Relaxed structures from a DFT study of Gd in place of Hf at the 180° domain wall on (100) in polar orthorhombic (Pca21) Hf0.5Zr0.5O2

They can include metastable forms and reference structures, such as a clean host or a free molecule. Learned potentials proposed many of the starting structures, and made any amorphous part.

The defect with the wall at one place (GdHf31O128Zr32, charge -1), relaxed in r2SCAN+rVV10:
192
Lattice="5.0629 5.039 0 -5.0629 5.039 0 0.1845 -0.3159 42.0486" pbc="T T T"
O -1.275 3.877 0.127
O 3.788 3.877 0.127
O -3.851 6.124 0.473
O 1.212 6.124 0.473
Hf -0.18 2.444 1.154
Hf -0.18 7.483 1.154
Zr -2.67 4.797 1.461
Zr 2.393 4.798 1.461
O -1.007 5.889 2.12
O 4.056 5.89 2.12
O 1.112 3.424 2.483
O 1.112 8.463 2.483
O -1.41 3.457 2.732
O -1.41 8.496 2.732
O -3.473 5.819 3.198
O 1.59 5.819 3.198
Hf -0.167 4.811 3.777
Hf -0.167 9.85 3.777
Zr 2.384 2.436 4.093
Zr 2.384 7.475 4.093
O -0.873 1.444 4.68
O -0.873 6.482 4.68
O 1.123 3.829 5.122
O 1.123 8.867 5.122
O -1.397 3.826 5.337
O 3.666 3.826 5.337
O -3.398 6.513 5.857
O 1.665 6.513 5.857
Hf -0.14 2.48 6.402
Hf -0.14 7.519 6.402
Zr -2.66 4.824 6.727
Zr 2.403 4.824 6.727
O -0.831 5.826 7.272
O 4.231 5.826 7.272
O 1.139 3.454 7.762
O 1.139 8.492 7.762
O -1.376 3.46 7.952
O -1.376 8.498 7.952
O -3.36 5.81 8.489
O 1.703 5.81 8.489
Hf -0.122 4.828 9.026
Hf 4.941 4.828 9.026
Zr 2.416 2.478 9.357
Zr 2.417 7.516 9.357
O -0.802 1.491 9.884
O -0.803 6.53 9.883
O -3.907 3.868 10.388
O 1.155 3.868 10.388
O -1.363 3.858 10.569
O 3.7 3.859 10.568
O -3.342 6.556 11.113
O 1.721 6.556 11.112
Hf -0.103 2.509 11.651
Hf -0.103 7.548 11.651
Zr -2.628 4.851 11.984
Zr 2.434 4.852 11.984
O -0.788 0.81 12.501
O -0.786 5.847 12.499
O 1.171 3.474 13.012
O 1.171 8.513 13.011
O -1.342 3.489 13.193
O -1.343 8.526 13.189
O -3.323 5.834 13.728
O 1.739 5.832 13.729
Hf -0.088 4.853 14.279
Hf 4.975 4.851 14.276
Zr 2.448 2.504 14.608
Zr 2.449 7.542 14.611
O -0.771 1.512 15.128
O -0.776 6.553 15.121
O -3.872 3.898 15.627
O 1.189 3.895 15.629
O -1.328 3.874 15.825
O 3.736 3.881 15.815
O 1.737 1.538 16.339
O 1.742 6.576 16.337
Hf -0.067 2.532 16.909
Hf -0.066 7.575 16.906
Zr -2.597 4.888 17.239
Zr 2.462 4.879 17.232
O -0.769 5.884 17.741
O -0.795 0.859 17.77
O 1.209 3.505 18.244
O 1.209 8.547 18.243
O -1.298 3.539 18.473
O -1.307 8.546 18.451
O -3.341 5.898 18.931
O 1.72 5.885 18.925
Hf -0.048 4.89 19.536
Hf 5.007 4.881 19.541
Zr -2.559 2.517 19.866
Zr 2.458 2.526 19.86
O -0.728 1.543 20.42
O -0.911 6.459 20.405
O -3.793 3.938 20.833
O 1.184 3.883 20.881
O 3.724 3.976 21.056
O -1.294 3.88 21.189
O 1.775 6.458 21.436
O 1.661 1.513 21.567
Hf -0.001 2.555 22.219
Gd 0.026 7.538 22.256
Zr -2.575 4.934 22.478
Zr 2.517 4.902 22.463
O -1.25 1.277 23.172
O -1.315 6.215 23.344
O 1.357 3.56 23.528
O -3.626 3.63 23.648
O -1.096 3.687 23.81
O 3.88 3.762 23.871
O 1.236 1.06 24.148
O 1.323 6.057 24.094
Zr -2.272 2.315 24.811
Zr -2.324 7.34 24.826
Hf 0.203 4.701 25.098
Hf 0.227 9.705 25.139
O -1.469 5.735 25.814
O 3.609 5.749 25.782
O 1.47 3.362 26.178
O 1.489 8.361 26.215
O -1.026 3.335 26.434
O -1.034 8.37 26.457
O 1.013 0.702 26.877
O 1.004 5.748 26.856
Zr -2.273 4.709 27.448
Zr 2.778 4.724 27.431
Hf 0.25 2.354 27.756
Hf 0.251 7.392 27.768
O 3.52 6.404 28.347
O -1.537 6.394 28.364
O 1.502 3.713 28.83
O -3.563 3.716 28.851
O -1.008 3.731 29.05
O 4.05 3.736 29.056
O 0.968 1.35 29.534
O 0.98 6.379 29.53
Zr -2.268 2.357 30.069
Zr -2.27 7.397 30.065
Hf -4.797 4.703 30.395
Hf 0.266 4.703 30.395
O -1.542 5.702 30.954
O 3.519 5.702 30.953
O 1.523 3.36 31.474
O 1.524 8.395 31.479
O -0.993 3.345 31.67
O -0.994 8.384 31.672
O 0.977 0.689 32.165
O 0.974 5.728 32.164
Zr -2.251 4.736 32.694
Zr 2.811 4.736 32.693
Hf 0.287 2.384 33.023
Hf 0.287 7.424 33.024
O -1.533 6.438 33.572
O 3.531 6.438 33.571
O 1.54 3.75 34.098
O -3.523 3.751 34.1
O -0.975 3.759 34.295
O 4.088 3.759 34.296
O 0.999 1.384 34.782
O 1 6.422 34.781
Zr -2.237 2.387 35.324
Zr -2.237 7.426 35.324
Hf -4.757 4.732 35.648
Hf 0.305 4.732 35.648
O -1.497 5.74 36.202
O 3.566 5.74 36.201
O -3.5 3.388 36.717
O 1.563 3.388 36.716
O -0.957 3.384 36.934
O -0.957 8.423 36.934
O 1.04 0.73 37.376
O 1.04 5.769 37.376
Zr -2.217 4.777 37.958
Zr 2.845 4.777 37.958
Hf 0.334 2.402 38.274
Hf 0.334 7.441 38.275
O -1.422 1.392 38.86
O -1.422 6.431 38.86
O -3.486 3.755 39.323
O 1.576 3.755 39.322
O -0.946 3.788 39.573
O 4.117 3.788 39.573
O 1.173 1.323 39.937
O 1.173 6.362 39.937
Zr -2.226 2.414 40.59
Zr 2.836 2.414 40.59
Hf -4.717 4.768 40.898
Hf 0.346 4.768 40.898
O -1.046 1.088 41.585
O -1.046 6.127 41.585
O 1.441 3.336 41.928
O 1.441 8.374 41.928

The defect with the wall at one place (GdHf31O128Zr32, charge -1), relaxed in r2SCAN+rVV10:
192
Lattice="5.0629 5.039 0 -5.0629 5.039 0 0.1845 -0.3159 42.0486" pbc="T T T"
O -1.275 3.876 0.126
O 3.788 3.876 0.127
O -3.854 6.107 0.489
O 1.209 6.107 0.489
Hf -0.202 2.414 1.151
Hf -0.202 7.453 1.151
Zr -2.688 4.755 1.47
Zr 2.374 4.755 1.47
O -1.019 5.846 2.119
O 4.044 5.846 2.119
O 1.097 3.366 2.488
O 1.096 8.405 2.488
O -1.431 3.404 2.729
O -1.431 8.443 2.729
O -3.49 5.75 3.209
O 1.573 5.75 3.209
Hf -0.183 4.739 3.778
Hf -0.183 9.778 3.778
Zr 2.367 2.366 4.095
Zr 2.367 7.405 4.095
O -0.895 1.364 4.68
O -0.895 6.403 4.68
O 1.099 3.742 5.127
O 1.099 8.781 5.127
O -1.416 3.739 5.337
O 3.647 3.739 5.337
O -3.414 6.422 5.858
O 1.649 6.422 5.858
Hf -0.165 2.375 6.403
Hf -0.165 7.413 6.403
Zr -2.687 4.723 6.727
Zr 2.376 4.723 6.727
O -0.85 5.712 7.27
O 4.213 5.713 7.27
O 1.116 3.335 7.763
O 1.116 8.374 7.763
O -1.405 3.34 7.949
O -1.405 8.379 7.948
O -3.388 5.683 8.49
O 1.675 5.683 8.49
Hf -0.147 4.69 9.024
Hf -0.147 9.729 9.024
Zr 2.391 2.347 9.356
Zr 2.391 7.385 9.356
O -0.831 1.349 9.879
O -0.832 6.388 9.879
O 1.124 3.719 10.391
O 1.124 8.758 10.39
O -1.39 3.71 10.566
O 3.673 3.711 10.565
O -3.365 6.402 11.111
O 1.698 6.402 11.111
Hf -0.137 2.339 11.648
Hf -0.137 7.378 11.647
Zr -2.662 4.687 11.981
Zr 2.4 4.687 11.981
O -0.81 5.669 12.493
O 4.25 5.671 12.495
O 1.138 3.292 13.011
O 1.139 8.33 13.01
O -1.381 3.304 13.184
O -1.381 8.343 13.18
O -3.355 5.642 13.73
O 1.707 5.64 13.732
Hf -0.122 4.651 14.274
Hf -0.121 9.688 14.271
Zr 2.414 2.313 14.603
Zr 2.416 7.349 14.607
O -0.8 1.313 15.113
O -0.805 6.356 15.105
O 1.148 3.686 15.633
O 1.15 8.724 15.63
O -1.365 3.664 15.807
O 3.696 3.675 15.802
O -3.346 6.365 16.341
O 1.727 6.365 16.346
Hf -0.11 2.298 16.896
Hf -0.11 7.339 16.895
Zr -2.636 4.659 17.232
Zr 2.421 4.651 17.233
O -0.772 5.616 17.705
O 4.255 5.64 17.742
O 1.166 3.255 18.25
O 1.167 8.297 18.244
O -1.351 3.276 18.441
O -1.356 8.291 18.415
O -3.343 5.626 18.947
O 1.716 5.613 18.974
Hf -0.095 4.605 19.521
Hf -0.092 9.643 19.52
Zr 2.428 2.282 19.854
Zr 2.471 7.314 19.856
O -0.872 6.242 20.316
O -0.693 1.31 20.35
O 1.219 8.714 20.841
O 1.148 3.646 20.905
O 3.674 3.709 21.009
O -1.34 3.614 21.135
O -3.312 6.34 21.627
O 1.914 6.291 21.565
Hf -0.087 2.239 22.167
Gd -0.071 7.233 22.219
Zr -2.654 4.619 22.492
Zr 2.471 4.604 22.482
O 4.269 5.573 23.044
O -0.976 5.497 23.191
O 1.171 3.275 23.527
O 1.236 8.383 23.639
O -1.312 3.097 23.798
O -1.379 8.335 23.872
O 1.495 5.73 24.149
O -3.524 5.748 24.213
Hf -0.095 4.523 24.787
Hf -0.053 9.643 24.828
Zr 2.439 2.24 25.135
Zr 2.39 7.277 25.128
O -1.229 5.89 25.832
O 3.79 5.891 25.795
O -3.723 3.712 26.219
O 1.347 3.7 26.184
O -1.155 3.425 26.43
O -1.143 8.48 26.469
O 1.388 1.226 26.826
O 1.392 6.272 26.82
Zr -2.243 4.906 27.436
Zr 2.812 4.908 27.439
Hf 0.253 2.579 27.765
Hf 0.252 7.617 27.778
O -1.393 1.468 28.407
O -1.399 6.506 28.422
O -3.527 3.901 28.837
O 1.533 3.899 28.822
O -0.981 3.893 29.058
O 4.079 3.893 29.075
O 1.042 1.505 29.521
O 1.053 6.536 29.52
Zr -2.229 2.501 30.067
Zr 2.83 2.499 30.07
Hf -4.762 4.878 30.398
Hf 0.298 4.878 30.396
O -1.498 5.858 30.982
O 3.564 5.861 30.98
O -3.511 3.502 31.469
O 1.55 3.507 31.465
O -0.961 3.487 31.673
O -0.962 8.527 31.68
O 1.02 0.831 32.162
O 1.015 5.869 32.162
Zr -2.224 4.854 32.7
Zr 2.837 4.857 32.699
Hf 0.309 2.512 33.023
Hf 0.309 7.552 33.025
O -1.497 1.512 33.579
O -1.498 6.55 33.581
O -3.498 3.857 34.101
O 1.565 3.856 34.099
O -0.954 3.866 34.299
O 4.108 3.866 34.301
O 1.021 1.483 34.782
O 1.023 6.521 34.782
Zr -2.212 2.475 35.328
Zr 2.85 2.475 35.327
Hf -4.734 4.827 35.65
Hf 0.329 4.827 35.649
O -1.48 5.821 36.206
O 3.583 5.821 36.207
O -3.484 3.464 36.718
O 1.578 3.465 36.717
O -0.936 3.458 36.934
O -0.937 8.497 36.935
O 1.061 0.8 37.378
O 1.061 5.839 37.378
Zr -2.203 4.835 37.959
Zr 2.859 4.835 37.959
Hf 0.346 2.462 38.275
Hf 0.346 7.501 38.276
O -1.407 1.448 38.853
O -1.407 6.487 38.853
O -3.469 3.795 39.328
O 1.594 3.795 39.328
O -0.934 3.835 39.572
O 4.129 3.835 39.572
O 1.183 1.354 39.941
O 1.183 6.393 39.941
Zr -2.211 2.445 40.585
Zr 2.852 2.445 40.585
Hf -4.698 4.786 40.904
Hf 0.365 4.786 40.903
O -1.046 1.092 41.573
O -1.045 6.131 41.572
O 1.438 3.325 41.932
O 1.438 8.364 41.933

The defect with the wall at one place (GdHf31O128Zr32, charge -1), relaxed in r2SCAN+rVV10:
192
Lattice="5.0629 5.039 0 -5.0629 5.039 0 0.1845 -0.3159 42.0486" pbc="T T T"
O -1.287 3.877 0.129
O 3.776 3.877 0.129
O -3.862 6.126 0.473
O 1.201 6.126 0.473
Hf -0.19 2.447 1.155
Hf -0.19 7.486 1.155
Zr -2.681 4.801 1.46
Zr 2.382 4.801 1.46
O -1.021 5.895 2.12
O 4.043 5.895 2.12
O 1.098 3.432 2.484
O 1.098 8.471 2.484
O -1.423 3.463 2.734
O -1.423 8.502 2.734
O -3.487 5.828 3.198
O 1.576 5.828 3.198
Hf -0.184 4.822 3.776
Hf 4.879 4.822 3.777
Zr 2.366 2.446 4.093
Zr 2.366 7.485 4.093
O -0.889 1.455 4.679
O -0.889 6.494 4.679
O 1.105 3.841 5.123
O 1.104 8.88 5.123
O -1.417 3.839 5.337
O 3.646 3.839 5.337
O -3.417 6.528 5.857
O 1.646 6.528 5.858
Hf -0.16 2.495 6.402
Hf -0.16 7.534 6.401
Zr -2.682 4.838 6.726
Zr 2.381 4.838 6.726
O -0.853 5.842 7.27
O 4.21 5.842 7.27
O 1.116 3.47 7.763
O 1.116 8.509 7.763
O -1.399 3.476 7.951
O -1.399 8.515 7.951
O -3.382 5.827 8.489
O 1.681 5.827 8.489
Hf -0.148 4.848 9.024
Hf 4.915 4.848 9.024
Zr 2.39 2.498 9.355
Zr 2.39 7.537 9.355
O -0.826 1.513 9.881
O -0.826 6.553 9.88
O -3.935 3.89 10.389
O 1.128 3.891 10.39
O -1.391 3.882 10.565
O 3.671 3.882 10.564
O -3.368 6.582 11.114
O 1.696 6.582 11.114
Hf -0.133 2.534 11.648
Hf -0.133 7.572 11.648
Zr -2.658 4.874 11.982
Zr 2.404 4.874 11.981
O -0.815 0.832 12.495
O -0.812 5.869 12.493
O 1.137 3.5 13.014
O 1.138 8.538 13.013
O -1.376 3.511 13.185
O -1.377 8.55 13.181
O -3.348 5.857 13.731
O 1.714 5.855 13.733
Hf -0.124 4.883 14.273
Hf 4.94 4.88 14.271
Zr 2.413 2.538 14.604
Zr 2.414 7.573 14.608
O -0.793 1.551 15.115
O -0.798 6.594 15.106
O -3.911 3.929 15.632
O 1.15 3.93 15.635
O -1.368 3.91 15.805
O 3.693 3.92 15.801
O 1.717 1.58 16.346
O 1.727 6.619 16.353
Hf -0.106 2.567 16.896
Hf -0.108 7.607 16.896
Zr -2.632 4.917 17.231
Zr 2.425 4.91 17.235
O -0.805 0.872 17.739
O -0.769 5.883 17.701
O 1.162 3.535 18.258
O 1.164 8.577 18.252
O 3.708 3.531 18.414
O -1.35 3.553 18.437
O -3.328 5.914 18.949
O 1.73 5.898 18.982
Hf -0.1 4.911 19.517
Hf 4.97 4.912 19.517
Zr -2.594 2.572 19.858
Zr 2.425 2.577 19.857
O -0.677 1.628 20.346
O -0.854 6.568 20.3
O -3.836 4.005 20.845
O 1.152 3.971 20.915
O 3.668 4.045 20.996
O -1.341 3.939 21.108
O 1.921 6.635 21.595
O 1.774 1.639 21.655
Hf -0.085 2.595 22.158
Gd -0.085 7.608 22.202
Zr -2.635 4.933 22.497
Zr 2.465 4.93 22.482
O -0.748 0.884 23.033
O -0.9 5.821 23.125
O 1.158 3.601 23.548
O 1.221 8.714 23.652
O -1.336 3.482 23.769
O 3.671 3.674 23.856
O 1.633 6.003 24.215
O -3.385 6.013 24.274
Hf -0.117 4.936 24.785
Hf 4.983 5.001 24.819
Zr -2.665 2.604 25.126
Zr 2.432 2.61 25.137
O -0.852 6.62 25.745
O -0.882 1.578 25.761
O -3.9 3.985 26.218
O 1.173 3.975 26.186
O -1.35 3.996 26.417
O 3.724 3.984 26.466
O 1.576 1.558 26.862
O 1.59 6.592 26.85
Hf -0.077 2.654 27.429
Hf -0.07 7.679 27.44
Zr -2.641 4.988 27.756
Zr 2.435 4.988 27.754
O -1.214 1.318 28.459
O -1.222 6.353 28.456
O 1.333 3.528 28.812
O 1.337 8.561 28.822
O -1.159 3.789 29.054
O 3.904 3.783 29.074
O -3.654 5.985 29.444
O 1.409 5.991 29.442
Zr -2.249 2.322 30.065
Zr -2.253 7.358 30.068
Hf 0.246 4.656 30.384
Hf 0.245 9.692 30.391
O -1.394 5.764 31.041
O 3.668 5.765 31.043
O 1.526 3.332 31.44
O 1.527 8.369 31.446
O -0.988 3.339 31.683
O -0.989 8.378 31.691
O 1.051 0.694 32.131
O 1.048 5.731 32.129
Zr -2.237 4.728 32.693
Zr 2.824 4.73 32.694
Hf 0.292 2.347 33.016
Hf 0.293 7.386 33.018
O -1.496 6.401 33.607
O 3.567 6.403 33.606
O -3.521 3.721 34.08
O 1.541 3.719 34.078
O -0.972 3.736 34.303
O 4.09 3.735 34.305
O 1.023 1.351 34.768
O 1.025 6.388 34.768
Zr -2.233 2.373 35.328
Zr -2.234 7.411 35.327
Hf -4.759 4.716 35.644
Hf 0.304 4.716 35.644
O -1.484 5.731 36.214
O 3.579 5.732 36.214
O -3.505 3.379 36.71
O 1.558 3.38 36.709
O -0.962 3.372 36.939
O -0.962 8.411 36.94
O 1.045 0.725 37.372
O 1.044 5.764 37.372
Zr -2.22 4.769 37.959
Zr 2.842 4.769 37.959
Hf 0.329 2.39 38.273
Hf 0.328 7.429 38.273
O -1.424 1.381 38.866
O -1.424 6.42 38.867
O -3.495 3.746 39.319
O 1.568 3.746 39.319
O -0.954 3.781 39.575
O 4.109 3.781 39.576
O 1.169 1.314 39.937
O 1.17 6.353 39.937
Zr -2.235 2.41 40.592
Zr 2.827 2.41 40.592
Hf -4.728 4.765 40.896
Hf 0.335 4.765 40.896
O -1.054 1.087 41.587
O -1.054 6.126 41.587
O 1.43 3.336 41.927
O 1.43 8.375 41.927
